Relaxed structures from a DFT study of interstitial H in amorphous In-Ga-Zn oxide (In:Ga:Zn = 3:1:1)

They can include metastable forms and reference structures, such as a clean host or a free molecule. Learned potentials proposed many of the starting structures, and made any amorphous part.

A periodic cell (Ga14HIn42O98Zn14, charge -1), relaxed in r2SCAN:
169
Lattice="13.0071 0 0 0 13.0071 0 0 0 13.0071" pbc="T T T"
O 11.752 0.65 0.01
O 3.166 5.762 0.079
O 2.357 8.496 0.072
O 3.664 11.311 0.147
O 8.145 8.369 0.226
O 6.433 10.525 0.275
O 10.324 5.699 0.498
Ga 5.018 6.034 0.561
Ga 11.639 7.031 0.624
Zn 8.421 10.342 0.627
Zn 11.527 10.326 0.55
O 8.911 0.597 0.742
O 6.932 5.508 0.738
Ga 1.812 6.849 0.709
Ga 8.089 2.186 0.793
In 3.264 3.457 0.88
In 1.888 10.366 0.913
In 12.566 2.301 0.995
O 1.176 3.702 0.962
O 1.572 12.653 1.229
Ga 3.25 0.402 1.286
O 5.42 7.726 1.259
Ga 5.081 11.011 1.35
O 6.322 2.242 1.436
O 12.127 8.698 1.448
In 7.502 7.297 1.939
O 4.55 4.762 1.989
O 11.656 11.702 2.067
Zn 10.118 12.981 2.086
O 8.667 3.328 2.206
O 4.763 12.682 2.178
In 6.621 4.178 2.339
O 8.941 11.197 2.305
O 11.754 3.616 2.355
In 10.114 4.964 2.438
O 3.428 1.951 2.525
O 1.807 6.583 2.494
O 11.933 6.363 2.584
In 0.452 4.916 2.798
O 4.42 10.131 2.79
O 1.412 10.27 2.851
O 0.302 1.516 3.045
O 9.182 6.741 2.984
In 5.539 1.409 3.217
Ga 12.257 8.094 3.174
In 0.459 12.173 3.179
O 6.546 5.992 3.447
O 7.473 8.966 3.449
In 3.52 5.8 3.478
Zn 10.606 10.852 3.511
O 10.365 1.06 3.716
Ga 2.027 1.805 3.785
O 2.148 4.111 3.771
In 7.653 11.287 3.927
O 7.282 0.422 4.015
O 2.264 12.922 3.973
In 5.476 8.787 4.065
O 10.89 9.047 4.086
In 8.68 2.306 4.188
In 11.832 2.588 4.237
O 6.601 3.121 4.247
Zn 2.17 9.011 4.164
O 3.693 7.748 4.333
In 3.934 11.728 4.262
O 10.006 4.048 4.462
O 0.411 8.276 4.549
In 9.141 8.027 4.587
O 12.238 11.547 4.825
O 12.702 4.539 4.896
O 5.873 10.769 4.989
O 4.761 0.654 5.122
O 9.356 11.483 5.101
In 6.403 5.133 5.286
O 4.325 5.176 5.28
O 3.051 10.273 5.431
Zn 10.884 12.886 5.421
O 1.849 2.162 5.588
Ga 11.021 5.089 5.675
In 12.333 9.62 5.728
O 10.44 6.829 5.808
O 6.016 7.509 5.802
In 1.852 4.37 5.885
In 6.802 0.825 6.125
O 11.825 1.604 6.081
O 8.699 1.668 6.193
In 3.999 6.954 6.438
O 8.486 8.989 6.386
O 2 6.382 6.476
In 3.581 1.532 6.684
H 11.08 4.026 6.866
Zn 5.544 10.864 6.915
O 7.113 4.457 7.034
Zn 0.348 1.914 7.219
Ga 7.074 8.053 7.177
O 0.729 9.25 7.228
In 9.111 11.047 7.158
O 3.509 3.631 7.25
O 10.955 9.812 7.282
In 2.397 10.538 7.375
O 7.046 12.141 7.374
O 10.561 12.621 7.469
O 5.533 1.679 7.638
In 10.285 1.733 7.644
O 0.726 3.937 7.647
Ga 1.328 7.582 7.706
O 4.074 11.912 7.691
In 10.101 7.787 7.765
O 3.153 8.461 7.913
O 0.91 11.964 7.898
Zn 12.056 11.456 8.118
O 2.055 1.491 8.201
In 5.425 3.985 8.208
O 5.016 6.185 8.194
O 6.048 9.294 8.168
O 10.367 5.766 8.343
O 8.089 7.084 8.272
O 12.961 6.761 8.561
In 12.069 4.676 8.676
In 8.457 5.039 8.697
O 12.007 2.361 8.862
O 9.281 3.05 8.871
In 2.233 3.425 9.004
In 5.621 12.993 8.966
O 8.744 10.683 9.193
In 4.68 7.841 9.347
In 1.87 12.931 9.51
Ga 7.11 10.053 9.605
O 4.177 3.429 9.849
O 6.899 4.03 9.803
O 10.353 8.412 9.767
O 11.959 11.101 10.029
O 2.956 6.865 10.23
O 5.938 11.309 10.183
O 3.877 0.238 10.312
O 2.157 10.983 10.342
In 8.237 2.157 10.387
In 12.147 7.373 10.42
Zn 10.235 10.336 10.416
O 6.47 1.144 10.55
O 0.809 8.652 10.617
O 9.873 0.836 10.684
O 11.911 5.303 10.676
O 7.221 8.597 10.693
In 11.798 1.651 10.833
Ga 0.432 10.434 10.792
O 1.8 4.129 10.883
O 0.632 0.669 10.969
O 8.821 5.671 10.969
In 3.678 5.132 11.097
O 4.263 9.098 11.059
In 4.105 11.259 11.123
Ga 2.505 8.301 11.248
In 4.741 1.988 11.333
In 9.093 7.689 11.405
In 7.003 4.851 11.732
O 5.479 6.459 11.679
Zn 10.377 4.694 11.857
Zn 0.302 4.573 11.99
O 11.059 7.992 12.142
O 8.268 3.157 12.247
O 11.789 3.247 12.219
Zn 9.937 12.816 12.299
O 4.925 3.859 12.383
In 6.038 8.583 12.411
O 9.954 10.852 12.399
O 0.266 10.793 12.611
Zn 0.436 12.779 12.654
O 3.424 1.562 12.89
O 0.256 6.345 12.918

A periodic cell (Ga14HIn42O98Zn14, charge -1), relaxed in HSE06:
169
Lattice="13.0071 0 0 0 13.0071 0 0 0 13.0071" pbc="T T T"
O 11.786 0.687 0.011
O 3.181 5.771 0.081
O 2.345 8.5 0.064
O 3.682 11.278 0.127
O 8.158 8.349 0.245
O 6.434 10.504 0.285
O 10.352 5.684 0.51
Ga 5.033 6.025 0.564
Ga 11.648 7.026 0.616
Zn 8.419 10.336 0.634
Zn 11.532 10.342 0.559
O 6.936 5.49 0.75
Ga 1.827 6.851 0.713
O 8.92 0.606 0.755
Ga 8.077 2.181 0.809
In 3.278 3.459 0.891
In 1.904 10.384 0.88
In 12.574 2.334 0.983
O 1.198 3.694 0.985
O 1.59 12.658 1.207
Ga 3.25 0.427 1.298
O 5.443 7.714 1.254
Ga 5.084 11.017 1.343
O 6.322 2.235 1.472
O 12.062 8.688 1.454
O 4.552 4.769 1.999
In 7.506 7.284 1.951
O 11.638 11.707 2.077
Zn 10.087 12.978 2.121
O 8.664 3.325 2.214
O 4.758 12.691 2.163
In 6.62 4.168 2.346
O 8.918 11.193 2.333
O 11.762 3.616 2.358
In 10.116 4.96 2.438
O 3.417 1.955 2.542
O 1.813 6.586 2.491
O 11.941 6.352 2.597
In 0.455 4.921 2.799
O 4.455 10.156 2.805
O 1.413 10.272 2.802
O 9.191 6.735 2.984
O 0.292 1.508 3.05
In 5.539 1.395 3.232
Ga 12.226 8.085 3.173
In 0.453 12.151 3.156
In 3.511 5.806 3.478
O 6.598 5.957 3.462
O 7.466 8.939 3.472
Zn 10.591 10.836 3.518
O 10.348 1.066 3.737
Ga 2.012 1.762 3.786
O 2.139 4.162 3.791
O 7.263 0.406 4.042
In 7.649 11.282 3.958
O 2.251 12.896 3.95
In 5.476 8.8 4.084
Zn 2.166 9.017 4.136
O 10.869 9.034 4.099
In 8.673 2.311 4.2
In 11.828 2.581 4.23
O 6.601 3.104 4.249
O 3.702 7.752 4.318
In 3.936 11.731 4.261
O 10.008 4.035 4.454
O 0.395 8.309 4.524
In 9.131 8.007 4.594
O 12.233 11.54 4.81
O 12.687 4.523 4.897
O 5.877 10.767 5.005
O 4.737 0.652 5.122
O 9.346 11.474 5.122
In 6.397 5.102 5.282
O 4.341 5.187 5.263
O 3.036 10.289 5.407
Zn 10.891 12.883 5.427
O 1.864 2.175 5.573
Ga 11.012 5.079 5.663
In 12.316 9.624 5.717
O 10.415 6.808 5.818
O 5.998 7.529 5.812
In 1.819 4.377 5.878
In 6.798 0.816 6.136
O 11.82 1.618 6.082
O 8.682 1.672 6.193
O 2 6.382 6.448
In 3.998 6.94 6.419
O 8.486 8.963 6.399
In 3.588 1.596 6.667
H 11.07 4.032 6.872
Zn 5.559 10.85 6.935
O 7.089 4.464 7.038
Zn 0.336 1.937 7.235
Ga 7.066 8.036 7.187
O 0.73 9.262 7.187
In 9.129 11.034 7.166
O 3.512 3.664 7.253
O 10.954 9.797 7.274
In 2.392 10.54 7.343
O 7.038 12.149 7.384
O 10.563 12.624 7.469
O 5.512 1.662 7.624
In 10.273 1.736 7.632
O 0.735 3.947 7.658
Ga 1.315 7.592 7.655
O 4.077 11.837 7.741
In 10.078 7.769 7.766
O 3.131 8.454 7.882
O 0.926 11.953 7.91
Zn 12.063 11.454 8.126
O 2.068 1.501 8.192
In 5.423 4.022 8.225
O 5.003 6.207 8.184
O 6.057 9.273 8.196
O 8.084 7.055 8.265
O 10.358 5.754 8.36
O 12.952 6.785 8.525
In 12.076 4.699 8.66
In 8.457 5.02 8.694
O 11.979 2.388 8.855
O 9.231 3.014 8.853
In 2.251 3.431 8.997
In 5.604 12.989 8.962
O 8.738 10.686 9.185
In 4.632 7.861 9.31
In 1.888 12.932 9.496
Ga 7.111 10.057 9.621
O 4.186 3.443 9.848
O 6.898 4.065 9.808
O 10.34 8.404 9.758
O 11.962 11.066 10.023
O 2.971 6.86 10.243
O 5.942 11.318 10.189
O 3.877 0.239 10.313
In 8.232 2.143 10.397
In 12.146 7.397 10.379
Zn 10.227 10.335 10.415
O 2.153 11.005 10.375
O 6.453 1.164 10.519
O 11.954 5.333 10.65
O 0.816 8.653 10.618
O 9.888 0.864 10.71
O 7.269 8.631 10.733
In 11.808 1.669 10.822
Ga 0.438 10.432 10.797
O 0.615 0.656 10.927
O 1.825 4.134 10.866
O 8.837 5.667 10.994
O 4.269 9.089 11.039
In 3.692 5.135 11.109
In 4.108 11.251 11.107
Ga 2.511 8.296 11.249
In 4.739 1.995 11.326
In 9.102 7.682 11.418
In 7.021 4.853 11.741
O 5.501 6.446 11.697
Zn 10.432 4.74 11.841
Zn 0.331 4.595 11.966
O 11.071 7.953 12.115
O 8.204 3.122 12.248
O 11.823 3.265 12.191
Zn 9.959 12.835 12.319
O 4.909 3.854 12.387
In 6.058 8.568 12.415
O 9.953 10.863 12.406
O 0.266 10.8 12.611
Zn 0.449 12.792 12.632
O 3.449 1.574 12.901
O 0.27 6.333 12.947

A periodic cell (Ga14HIn42O98Zn14, charge -1), relaxed in r2SCAN:
169
Lattice="13.0071 0 0 0 13.0071 0 0 0 13.0071" pbc="T T T"
O 11.808 0.653 0.024
O 2.375 8.467 0.048
O 3.171 5.769 0.099
O 3.681 11.357 0.067
O 8.241 8.381 0.2
O 6.46 10.475 0.336
O 10.261 5.674 0.546
Ga 5.047 6.046 0.625
Ga 11.582 6.997 0.62
Zn 8.468 10.343 0.603
Zn 11.58 10.323 0.583
Ga 1.769 6.838 0.674
O 8.887 0.598 0.798
O 6.973 5.506 0.833
Ga 8.071 2.196 0.908
In 3.299 3.476 0.927
In 2.005 10.354 0.947
In 12.586 2.301 1.038
O 1.187 3.716 0.981
O 1.594 12.639 1.241
Ga 3.245 0.433 1.255
Ga 5.073 11.074 1.298
O 5.497 7.722 1.358
O 11.998 8.643 1.46
O 6.324 2.384 1.571
In 7.609 7.373 1.861
O 4.561 4.835 2.046
O 11.61 11.704 2.066
O 4.779 12.739 2.104
Zn 10.05 12.965 2.175
O 8.719 3.253 2.331
O 8.954 11.155 2.294
O 11.755 3.622 2.402
O 3.385 1.956 2.54
In 6.697 4.286 2.535
In 10.081 4.937 2.515
O 1.7 6.614 2.455
O 11.836 6.337 2.636
O 4.181 10.194 2.63
In 0.406 4.943 2.816
O 1.218 10.198 2.78
O 0.269 1.523 3.055
O 8.945 6.564 3.148
In 5.558 1.367 3.244
Ga 12.152 8.08 3.196
In 0.394 12.137 3.154
O 7.404 8.904 3.436
In 3.431 5.859 3.474
Zn 10.583 10.821 3.537
O 10.404 1.036 3.777
Ga 1.992 1.726 3.782
O 2.111 4.233 3.818
O 7.337 0.366 3.942
In 5.349 8.944 3.921
In 7.656 11.291 3.892
O 2.172 12.879 3.978
Zn 2.054 9.027 4.111
O 10.768 9 4.098
O 3.61 7.807 4.187
In 8.709 2.231 4.284
In 11.828 2.608 4.296
In 3.859 11.745 4.28
O 10.031 4.033 4.588
O 0.328 8.241 4.556
O 6.561 2.668 4.692
In 8.992 8.008 4.703
O 5.798 10.927 4.764
O 12.195 11.534 4.823
O 12.643 4.569 5.038
O 4.668 0.612 5.104
O 9.338 11.457 5.102
In 6.474 4.783 5.204
O 4.513 5.425 5.209
O 2.91 10.276 5.38
Zn 10.86 12.882 5.482
O 1.843 2.208 5.551
O 7.603 6.586 5.701
In 12.29 9.613 5.726
Ga 10.981 5.178 5.763
In 1.775 4.42 5.897
O 10.515 6.96 5.931
O 5.614 8.504 5.991
In 6.775 0.834 6.079
O 11.837 1.649 6.138
H 8.272 6.136 6.243
O 8.756 1.552 6.27
In 4.021 7.153 6.335
O 2.06 6.407 6.48
In 3.594 1.629 6.612
O 8.414 9.01 6.571
Zn 5.591 10.498 6.784
O 7.138 4.234 7.084
Zn 0.39 1.823 7.229
O 3.571 3.714 7.212
Ga 6.956 7.769 7.225
O 0.666 9.235 7.247
In 9.035 11.124 7.176
O 10.947 9.946 7.271
O 6.998 12.064 7.277
In 2.372 10.511 7.374
O 10.528 4.601 7.461
O 10.555 12.662 7.511
O 0.761 3.88 7.647
O 5.478 1.598 7.652
In 10.3 1.796 7.698
Ga 1.285 7.567 7.691
In 10.036 8.047 7.722
O 4.187 11.588 7.726
O 5.442 6.532 7.929
O 0.905 12.004 7.856
O 3.068 8.458 7.95
Zn 12.048 11.497 8.13
O 2.121 1.484 8.171
In 5.497 3.821 8.23
O 8.345 6.872 8.253
O 6.195 9.212 8.356
O 12.901 6.688 8.523
In 12.155 4.562 8.731
In 8.513 4.839 8.669
O 12.068 2.302 8.915
In 5.609 12.842 8.878
In 2.277 3.419 8.982
O 9.317 2.953 9.111
O 8.813 10.708 9.247
In 4.701 7.939 9.261
In 1.856 12.92 9.493
O 10.426 8.355 9.726
Ga 7.192 10.054 9.677
O 4.176 3.44 9.85
O 6.88 4.003 9.863
O 12.024 11.043 10.032
O 3.868 0.212 10.246
O 3.103 6.831 10.186
O 2.169 10.948 10.279
O 6.023 11.315 10.279
In 12.203 7.342 10.427
Zn 10.288 10.351 10.446
O 6.427 1.091 10.498
In 8.225 2.019 10.54
O 11.773 5.289 10.613
O 0.883 8.583 10.592
O 9.897 0.756 10.782
O 1.759 4.221 10.81
O 7.326 8.587 10.759
Ga 0.486 10.371 10.81
In 11.805 1.605 10.881
O 8.856 5.6 10.944
O 0.663 0.654 10.985
In 4.114 11.237 11.049
In 3.697 5.109 11.146
O 4.306 9.083 11.073
Ga 2.584 8.249 11.231
In 4.73 1.947 11.3
In 9.128 7.63 11.349
In 7.024 4.826 11.783
O 5.533 6.459 11.793
Zn 10.335 4.624 11.918
Zn 0.285 4.544 11.986
O 11.067 7.935 12.104
O 11.801 3.248 12.242
O 8.27 3.135 12.336
O 4.934 3.835 12.391
In 6.069 8.571 12.419
O 10.015 10.836 12.416
Zn 9.989 12.794 12.421
O 0.333 10.742 12.629
Zn 0.472 12.733 12.655
O 3.41 1.603 12.874
O 0.208 6.324 12.878

A periodic cell (Ga14HIn42O98Zn14, charge -1), relaxed in HSE06:
169
Lattice="13.0071 0 0 0 13.0071 0 0 0 13.0071" pbc="T T T"
O 11.837 0.694 0.03
O 2.358 8.475 0.038
O 3.185 5.788 0.072
O 3.693 11.322 0.067
O 8.254 8.369 0.214
O 6.455 10.464 0.335
O 10.293 5.669 0.556
Ga 5.056 6.034 0.606
Ga 11.597 6.999 0.607
Zn 8.459 10.345 0.605
Zn 11.573 10.336 0.591
Ga 1.791 6.839 0.676
O 8.894 0.611 0.811
O 6.974 5.494 0.836
Ga 8.062 2.198 0.926
In 3.311 3.475 0.929
In 1.995 10.37 0.907
In 12.597 2.333 1.041
O 1.211 3.711 1
O 1.607 12.647 1.221
Ga 3.246 0.452 1.278
O 5.51 7.713 1.316
Ga 5.077 11.075 1.301
O 11.946 8.64 1.466
O 6.327 2.385 1.615
In 7.598 7.372 1.862
O 4.546 4.847 2.034
O 11.597 11.71 2.078
O 4.783 12.748 2.096
Zn 10.028 12.968 2.206
O 8.723 3.258 2.337
O 8.934 11.151 2.315
O 11.769 3.632 2.413
In 6.696 4.297 2.539
In 10.086 4.939 2.517
O 1.72 6.606 2.451
O 3.373 1.961 2.552
O 11.844 6.327 2.653
O 1.247 10.214 2.741
O 4.229 10.208 2.659
In 0.415 4.954 2.82
O 0.258 1.525 3.062
O 8.939 6.559 3.133
In 0.392 12.12 3.14
Ga 12.112 8.071 3.197
In 5.565 1.36 3.267
O 7.386 8.875 3.449
In 3.438 5.86 3.478
Zn 10.568 10.807 3.542
O 10.387 1.052 3.793
Ga 1.978 1.702 3.782
O 2.099 4.272 3.843
In 7.656 11.296 3.914
O 7.332 0.357 3.953
In 5.353 8.961 3.959
O 2.166 12.862 3.952
Zn 2.059 9.029 4.083
O 10.738 8.986 4.107
O 3.626 7.807 4.181
In 8.698 2.248 4.298
In 11.82 2.611 4.298
In 3.864 11.746 4.269
O 0.313 8.279 4.522
O 10.031 4.029 4.588
O 6.558 2.631 4.737
In 8.969 7.98 4.705
O 5.81 10.941 4.779
O 12.191 11.524 4.809
O 4.646 0.604 5.102
O 12.628 4.555 5.062
O 9.33 11.453 5.117
In 6.458 4.767 5.193
O 4.512 5.429 5.207
O 2.91 10.29 5.359
O 1.852 2.212 5.543
Zn 10.86 12.883 5.479
O 7.572 6.584 5.701
In 12.271 9.611 5.712
Ga 10.966 5.172 5.769
In 1.764 4.422 5.901
O 10.493 6.951 5.931
O 5.591 8.528 6.012
In 6.784 0.822 6.082
O 11.833 1.656 6.141
O 8.759 1.543 6.268
H 8.22 6.146 6.271
In 4.026 7.143 6.327
O 2.068 6.402 6.471
In 3.589 1.633 6.601
O 8.403 9 6.573
Zn 5.596 10.506 6.801
O 7.103 4.243 7.082
Zn 0.382 1.854 7.237
O 3.587 3.693 7.222
Ga 6.934 7.769 7.233
O 0.668 9.234 7.199
In 9.042 11.117 7.181
O 10.94 9.925 7.26
In 2.373 10.504 7.34
O 7.002 12.072 7.289
O 10.526 4.625 7.479
O 10.564 12.649 7.51
O 5.466 1.566 7.642
In 10.296 1.772 7.696
O 0.782 3.886 7.664
Ga 1.28 7.573 7.655
In 10.007 8.039 7.711
O 4.179 11.566 7.751
O 5.431 6.582 7.919
O 3.048 8.463 7.935
O 0.928 11.967 7.882
Zn 12.056 11.471 8.134
O 2.12 1.476 8.167
In 5.514 3.737 8.241
O 8.337 6.846 8.231
O 6.201 9.214 8.379
O 12.905 6.701 8.499
In 8.495 4.822 8.646
In 12.164 4.578 8.712
O 12.042 2.33 8.915
In 5.601 12.832 8.881
In 2.302 3.404 8.978
O 9.254 2.917 9.059
In 4.672 7.967 9.235
O 8.809 10.72 9.242
In 1.876 12.907 9.489
O 10.402 8.339 9.711
Ga 7.194 10.063 9.687
O 4.189 3.423 9.856
O 6.882 4.025 9.86
O 12.025 10.996 10.025
O 3.127 6.833 10.192
O 3.873 0.204 10.256
O 2.17 10.964 10.336
O 6.021 11.322 10.285
In 12.195 7.366 10.38
O 6.421 1.114 10.47
In 8.228 2.013 10.543
Zn 10.276 10.353 10.45
O 11.818 5.312 10.59
O 0.885 8.578 10.597
O 9.918 0.796 10.803
O 1.791 4.217 10.792
O 7.364 8.62 10.788
Ga 0.49 10.364 10.817
O 0.648 0.638 10.948
In 11.823 1.63 10.879
O 8.87 5.597 10.963
In 3.718 5.108 11.136
O 4.312 9.078 11.064
In 4.122 11.23 11.057
Ga 2.589 8.242 11.231
In 4.735 1.942 11.307
In 9.134 7.623 11.361
In 7.04 4.825 11.781
O 5.56 6.44 11.782
Zn 10.393 4.672 11.905
Zn 0.319 4.568 11.963
O 11.08 7.908 12.076
O 11.837 3.269 12.227
O 8.204 3.1 12.336
O 4.919 3.832 12.391
In 6.082 8.562 12.411
O 10.008 10.856 12.422
Zn 10.009 12.823 12.437
O 0.317 10.753 12.627
Zn 0.478 12.75 12.64
O 3.438 1.603 12.888
O 0.224 6.314 12.91

A periodic cell (Ga14In42O98Zn14), relaxed in r2SCAN:
168
Lattice="13.0071 0 0 0 13.0071 0 0 0 13.0071" pbc="T T T"
O 11.809 0.668 0.049
O 2.377 8.459 0.052
O 3.678 11.362 0.105
O 3.187 5.748 0.182
O 8.284 8.426 0.223
O 6.463 10.51 0.346
O 10.255 5.729 0.534
Ga 5.058 6.087 0.633
Ga 11.594 7.03 0.6
Zn 11.586 10.325 0.584
Zn 8.466 10.4 0.607
Ga 1.77 6.846 0.702
O 8.933 0.544 0.774
Ga 8.125 2.124 0.841
O 6.992 5.563 0.827
In 1.988 10.356 0.94
In 12.607 2.319 1.04
In 3.299 3.511 0.953
O 1.196 3.734 1.019
Ga 3.232 0.44 1.284
O 5.502 7.765 1.327
Ga 5.078 11.085 1.329
O 1.58 12.661 1.26
O 6.343 2.249 1.451
O 12.011 8.649 1.472
In 7.605 7.458 1.866
O 4.688 4.876 2.116
O 11.626 11.681 2.09
O 8.725 3.248 2.248
O 4.763 12.755 2.151
Zn 10.141 12.992 2.153
In 6.74 4.163 2.288
O 8.941 11.226 2.306
O 11.748 3.635 2.394
In 10.07 4.946 2.481
O 1.682 6.621 2.485
O 3.41 2.008 2.561
O 11.769 6.344 2.682
O 4.228 10.208 2.679
In 0.378 4.965 2.844
O 1.262 10.238 2.792
O 0.277 1.542 3.074
In 5.521 1.453 3.221
O 8.604 6.277 3.193
Ga 12.08 8.091 3.216
In 0.414 12.15 3.182
O 7.416 8.948 3.428
In 3.42 5.876 3.478
Zn 10.546 10.804 3.548
O 10.382 1.069 3.775
Ga 1.995 1.791 3.799
O 2.109 4.233 3.822
In 7.655 11.401 3.877
O 7.295 0.573 4.022
In 5.382 8.997 3.99
O 2.206 12.939 3.988
Zn 2.053 9.048 4.123
O 10.641 8.958 4.071
O 6.652 3.307 4.188
O 3.623 7.83 4.175
In 8.702 2.305 4.276
In 11.823 2.618 4.294
In 3.879 11.789 4.272
O 0.292 8.29 4.535
O 10.027 4.041 4.563
In 8.893 7.866 4.733
O 5.834 11.064 4.776
O 12.169 11.527 4.819
O 12.635 4.571 5.04
O 4.742 0.773 5.108
O 9.304 11.538 5.117
O 4.528 5.443 5.175
O 2.901 10.333 5.372
In 6.482 4.963 5.493
Zn 10.859 12.893 5.479
O 1.841 2.23 5.581
O 7.315 6.779 5.578
In 12.246 9.607 5.735
Ga 10.957 5.186 5.753
In 1.766 4.429 5.91
O 10.521 6.967 5.908
O 11.817 1.662 6.142
O 5.489 8.685 6.061
In 6.78 0.712 6.151
O 8.653 1.644 6.268
In 4.004 7.195 6.31
O 2.052 6.426 6.439
O 8.404 9.023 6.579
In 3.58 1.635 6.651
Zn 5.548 10.523 6.851
O 7.147 4.056 7.159
Ga 6.945 7.761 7.174
O 0.658 9.245 7.224
In 9.033 11.093 7.184
Zn 0.369 1.84 7.26
O 3.598 3.714 7.257
O 10.932 9.95 7.287
O 10.527 4.591 7.446
In 2.351 10.531 7.367
O 6.986 12.015 7.354
O 10.518 12.685 7.504
O 5.485 1.557 7.674
In 10.272 1.818 7.684
O 0.776 3.897 7.669
Ga 1.278 7.579 7.669
In 9.989 8.026 7.707
O 4.15 11.659 7.728
O 5.417 6.527 7.864
O 0.889 12.021 7.873
O 3.041 8.464 7.963
Zn 12.026 11.524 8.137
O 2.113 1.498 8.201
In 5.496 3.719 8.319
O 8.303 6.875 8.266
O 6.195 9.179 8.398
O 12.9 6.691 8.496
In 8.519 4.859 8.63
In 12.147 4.573 8.722
O 12.062 2.315 8.907
In 5.59 12.838 8.947
In 2.277 3.431 9.018
O 9.327 2.98 9.109
In 4.694 7.918 9.242
O 8.809 10.719 9.265
In 1.86 12.923 9.511
O 10.414 8.348 9.707
Ga 7.195 10.044 9.687
O 4.168 3.403 9.921
O 6.897 4.005 9.888
O 12.019 11.045 10.034
O 3.117 6.816 10.208
O 3.866 0.21 10.303
O 2.167 10.954 10.294
O 6.014 11.296 10.31
In 12.2 7.363 10.384
Zn 10.289 10.334 10.44
O 6.43 1.107 10.527
In 8.226 2.047 10.526
O 11.789 5.308 10.609
O 0.887 8.585 10.591
O 9.903 0.788 10.775
O 1.774 4.236 10.848
O 7.352 8.598 10.795
Ga 0.482 10.374 10.809
In 11.81 1.631 10.878
O 0.658 0.669 10.994
O 8.871 5.622 10.955
O 4.304 9.077 11.078
In 4.104 11.225 11.085
In 3.711 5.107 11.189
Ga 2.584 8.249 11.229
In 4.741 1.932 11.378
In 9.15 7.649 11.369
In 7.046 4.862 11.772
O 5.531 6.454 11.793
Zn 10.345 4.645 11.914
Zn 0.276 4.568 11.981
O 11.104 7.974 12.085
O 11.802 3.268 12.249
O 8.283 3.153 12.329
In 6.068 8.611 12.411
O 10.026 10.832 12.419
Zn 10.025 12.775 12.372
O 4.943 3.843 12.454
O 0.332 10.752 12.628
Zn 0.469 12.748 12.663
O 3.388 1.621 12.914
O 0.214 6.316 12.919
